Relaxed structures from a DFT study of C2 adsorbed on Si/Ti-terminated C54-TiSi2(131) (axes a < b < c)

They can include metastable forms and reference structures, such as a clean host or a free molecule. Learned potentials proposed many of the starting structures, and made any amorphous part.

A slab (C2Si48Ti24), relaxed in rev-vdW-DF2 with the first 36 atoms held:
74
Lattice="11.2998 0 0 -0.3276 9.7828 0 0 0 22.5" pbc="T T F"
Ti 2.534 0.134 6.02
Si -0.004 1.211 6
Si 8.731 2.317 6.04
Ti 6.192 3.394 6.02
Si 3.653 4.472 6
Si 1.088 5.578 6.04
Ti 9.849 6.655 6.02
Si 7.311 7.733 6
Si 4.746 8.839 6.04
Si 6.667 0.95 6.576
Si 4.103 2.057 6.615
Ti 1.564 3.134 6.596
Si 10.325 4.211 6.576
Si 7.76 5.317 6.615
Ti 5.221 6.395 6.596
Si 2.682 7.472 6.576
Si 0.117 8.578 6.615
Ti 8.879 9.656 6.596
Si 4.083 0.167 8.302
Si 1.518 1.274 8.342
Ti 10.279 2.351 8.322
Si 7.74 3.428 8.302
Si 5.175 4.535 8.342
Ti 2.636 5.612 8.322
Si 0.098 6.689 8.302
Si 8.832 7.796 8.342
Ti 6.294 8.873 8.322
Si 8.189 1.013 8.918
Ti 5.651 2.09 8.898
Si 3.112 3.168 8.878
Si 0.547 4.274 8.918
Ti 9.308 5.351 8.898
Si 6.769 6.428 8.878
Si 4.204 7.535 8.918
Ti 1.666 8.612 8.898
Si 10.427 9.69 8.878
Si 0.51 2.394 10.63
Si 4.183 5.639 10.613
Si 1.656 6.737 10.598
Si 7.81 8.915 10.591
Si 5.593 0.268 10.693
Ti 3.047 1.332 10.681
Si 9.252 3.529 10.703
Ti 6.706 4.587 10.674
Ti 10.357 7.841 10.67
Si 7.223 2.149 11.193
Ti 2.086 4.305 11.222
Si 10.897 5.409 11.206
Ti 5.734 7.568 11.218
Si 3.249 8.667 11.17
Si 0.633 9.762 11.232
Ti 9.733 1.034 11.254
Si 4.615 3.258 11.287
Si 8.252 6.531 11.271
Si 0.747 7.763 12.838
Ti 7.128 0.268 12.893
Si 4.682 1.286 12.944
Ti 10.783 3.546 12.924
Si 8.323 4.539 12.944
Ti 3.147 6.784 12.87
Si 9.157 8.955 12.919
Si 2.014 2.491 12.995
Si 5.636 5.716 12.958
Si 0.008 1.127 13.45
Si 8.672 2.15 13.531
Ti 6.193 3.267 13.476
Si 3.624 4.316 13.51
Ti 9.849 6.589 13.463
Si 7.213 7.569 13.516
Si 4.714 8.653 13.518
Ti 2.186 9.778 13.461
Si 1.137 5.329 13.601
C 10.672 8.266 14.231
C 0.33 9.25 14.302

A slab (C2Si48Ti24), relaxed in rev-vdW-DF2 with the first 36 atoms held:
74
Lattice="11.2998 0 0 -0.3276 9.7828 0 0 0 22.5" pbc="T T F"
Ti 2.534 0.134 6.02
Si -0.004 1.211 6
Si 8.731 2.317 6.04
Ti 6.192 3.394 6.02
Si 3.653 4.472 6
Si 1.088 5.578 6.04
Ti 9.849 6.655 6.02
Si 7.311 7.733 6
Si 4.746 8.839 6.04
Si 6.667 0.95 6.576
Si 4.103 2.057 6.615
Ti 1.564 3.134 6.596
Si 10.325 4.211 6.576
Si 7.76 5.317 6.615
Ti 5.221 6.395 6.596
Si 2.682 7.472 6.576
Si 0.117 8.578 6.615
Ti 8.879 9.656 6.596
Si 4.083 0.167 8.302
Si 1.518 1.274 8.342
Ti 10.279 2.351 8.322
Si 7.74 3.428 8.302
Si 5.175 4.535 8.342
Ti 2.636 5.612 8.322
Si 0.098 6.689 8.302
Si 8.832 7.796 8.342
Ti 6.294 8.873 8.322
Si 8.189 1.013 8.918
Ti 5.651 2.09 8.898
Si 3.112 3.168 8.878
Si 0.547 4.274 8.918
Ti 9.308 5.351 8.898
Si 6.769 6.428 8.878
Si 4.204 7.535 8.918
Ti 1.666 8.612 8.898
Si 10.427 9.69 8.878
Ti 6.694 4.579 10.646
Si 4.188 5.649 10.625
Ti 10.389 7.84 10.648
Si 7.803 8.961 10.611
Si 5.574 0.264 10.687
Ti 3.03 1.342 10.713
Si 0.499 2.405 10.665
Si 9.275 3.501 10.686
Si 1.619 6.77 10.685
Ti 9.725 1.036 11.23
Si 7.231 2.117 11.185
Ti 2.113 4.299 11.192
Si 10.882 5.39 11.19
Si 8.252 6.621 11.159
Ti 5.745 7.573 11.229
Si 3.235 8.672 11.195
Si 0.934 0.001 11.289
Si 4.617 3.258 11.308
Si 8.194 4.741 12.623
Ti 7.119 0.235 12.885
Si 4.691 1.286 12.949
Ti 3.168 6.775 12.879
Si 0.714 7.799 12.914
Si 9.286 8.931 12.914
Si 1.937 2.502 13.023
Ti 10.664 3.57 13.02
Si 5.66 5.711 13.027
Ti 2.534 0.013 13.465
Si 11.248 0.998 13.545
Ti 6.356 3.208 13.478
Si 3.633 4.294 13.514
Si 1.139 5.346 13.503
Ti 9.865 6.447 13.499
Si 7.263 7.556 13.548
Si 4.722 8.64 13.532
Si 8.867 1.71 13.882
C 8.497 3.555 14.152
C 9.209 4.736 14.279
